Relaxed structures: Hf2SiPTe2

In Hf2SiPTe2, every Hf atom was replaced by Ti or Zr. Each began in the structure of Hf2SiPTe2, and the atoms and the lattice relaxed within its symmetry.

Hf2SiPTe2 (P-4m2), relaxed in HSE06+D3(BJ) (our DFT code):
{"group": "P-4m2", "cell": {"a": 3.596, "c": 9.546}, "sites": [["Hf", "2g", 0, 0.5, 0.7915], ["P", "1b", 0.5, 0.5, 0], ["Si", "1a", 0, 0, 0], ["Te", "2g", 0, 0.5, 0.3535]]}

Hf2SiPTe2 (P-4m2), relaxed in rev-vdW-DF2 (CP2K):
{"group": "P-4m2", "cell": {"a": 3.677, "c": 9.979}, "sites": [["Hf", "2g", 0, 0.5, 0.8], ["P", "1b", 0.5, 0.5, 0], ["Si", "1a", 0, 0, 0], ["Te", "2g", 0, 0.5, 0.3441]]}

Zr2SiPTe2 (P-4m2), relaxed in rVV10 (our DFT code):
{"group": "P-4m2", "cell": {"a": 3.715, "c": 10.159}, "sites": [["P", "1b", 0.5, 0.5, 0], ["Si", "1a", 0, 0, 0], ["Te", "2g", 0, 0.5, 0.3446], ["Zr", "2g", 0, 0.5, 0.7979]]}

Zr2SiPTe2 (P-4m2), relaxed in HSE06+D3(BJ) (our DFT code):
{"group": "P-4m2", "cell": {"a": 3.613, "c": 9.46}, "sites": [["P", "1b", 0.5, 0.5, 0], ["Si", "1a", 0, 0, 0], ["Te", "2g", 0, 0.5, 0.3572], ["Zr", "2g", 0, 0.5, 0.7871]]}

Zr2SiPTe2 (P-4m2), relaxed in rev-vdW-DF2 (CP2K):
{"group": "P-4m2", "cell": {"a": 3.694, "c": 10.064}, "sites": [["P", "1b", 0.5, 0.5, 0], ["Si", "1a", 0, 0, 0], ["Te", "2g", 0, 0.5, 0.3447], ["Zr", "2g", 0, 0.5, 0.7977]]}

Ti2SiPTe2 (P-4m2), held on the lattice of Hf2SiPTe2, relaxed in r2SCAN+D3(BJ) (our DFT code):
{"group": "P-4m2", "cell": {"a": 3.638, "c": 10.024}, "sites": [["P", "1b", 0.5, 0.5, 0], ["Si", "1a", 0, 0, 0], ["Te", "2g", 0, 0.5, 0.3212], ["Ti", "2g", 0, 0.5, 0.8111]]}

Ti2SiPTe2 (P-4m2), held on the lattice of Hf2SiPTe2, relaxed in rVV10 (our DFT code):
{"group": "P-4m2", "cell": {"a": 3.695, "c": 10.14}, "sites": [["P", "1b", 0.5, 0.5, 0], ["Si", "1a", 0, 0, 0], ["Te", "2g", 0, 0.5, 0.3228], ["Ti", "2g", 0, 0.5, 0.8114]]}

Ti2SiPTe2 (P-4m2), held on the lattice of Hf2SiPTe2, relaxed in HSE06+D3(BJ) (our DFT code):
{"group": "P-4m2", "cell": {"a": 3.598, "c": 9.546}, "sites": [["P", "1b", 0.5, 0.5, 0], ["Si", "1a", 0, 0, 0], ["Te", "2g", 0, 0.5, 0.3314], ["Ti", "2g", 0, 0.5, 0.8042]]}
